Relaxed crystal structures

KHoSe2 (R-3m), relaxed in r2SCAN+rVV10:
{"group": "R-3m", "cell": {"a": 4.147, "c": 22.648}, "sites": [["K", "3a", 0, 0, 0], ["Ho", "3b", 0, 0, 0.5], ["Se", "6c", 0, 0, 0.2355]]}

CsTbS2 (P63/mmc), relaxed in r2SCAN+rVV10:
{"group": "P6_3/mmc", "cell": {"a": 4.072, "c": 16.019}, "sites": [["Cs", "2c", "1/3", "2/3", 0.25], ["Tb", "2a", 0, 0, 0], ["S", "4f", "1/3", "2/3", 0.5921]]}

LiNdS2 (I41/amd), relaxed in r2SCAN+rVV10:
{"group": "I4_1/amd", "origin": 2, "cell": {"a": 5.613, "c": 11.336}, "sites": [["Li", "4a", 0, 0.75, 0.125], ["Nd", "4b", 0, 0.25, 0.375], ["S", "8e", 0, 0.25, 0.1261]]}

RbErS2 (R-3m), relaxed in r2SCAN+rVV10:
{"group": "R-3m", "cell": {"a": 3.998, "c": 22.811}, "sites": [["Rb", "3a", 0, 0, 0], ["Er", "3b", 0, 0, 0.5], ["S", "6c", 0, 0, 0.2307]]}

LiTbS2 (R-3m), relaxed in r2SCAN+rVV10:
{"group": "R-3m", "cell": {"a": 3.908, "c": 18.392}, "sites": [["Li", "3a", 0, 0, 0], ["Tb", "3b", 0, 0, 0.5], ["S", "6c", 0, 0, 0.2509]]}

LiSmSe2 (I41/amd), relaxed in r2SCAN+rVV10:
{"group": "I4_1/amd", "origin": 2, "cell": {"a": 5.762, "c": 11.621}, "sites": [["Li", "4a", 0, 0.75, 0.125], ["Sm", "4b", 0, 0.25, 0.375], ["Se", "8e", 0, 0.25, 0.1259]]}

NaLaS2 (I41/amd), relaxed in r2SCAN+rVV10:
{"group": "I4_1/amd", "origin": 2, "cell": {"a": 5.782, "c": 12.026}, "sites": [["Na", "4a", 0, 0.75, 0.125], ["La", "4b", 0, 0.25, 0.375], ["S", "8e", 0, 0.25, 0.1358]]}

CsYbS2 (P63/mmc), relaxed in r2SCAN+rVV10:
{"group": "P6_3/mmc", "cell": {"a": 4.035, "c": 15.827}, "sites": [["Cs", "2c", "1/3", "2/3", 0.25], ["Yb", "2a", 0, 0, 0], ["S", "4f", "1/3", "2/3", 0.5895]]}

RbErTe2 (R-3m), relaxed in r2SCAN+rVV10:
{"group": "R-3m", "cell": {"a": 4.444, "c": 25.285}, "sites": [["Rb", "3a", 0, 0, 0], ["Er", "3b", 0, 0, 0.5], ["Te", "6c", 0, 0, 0.2333]]}
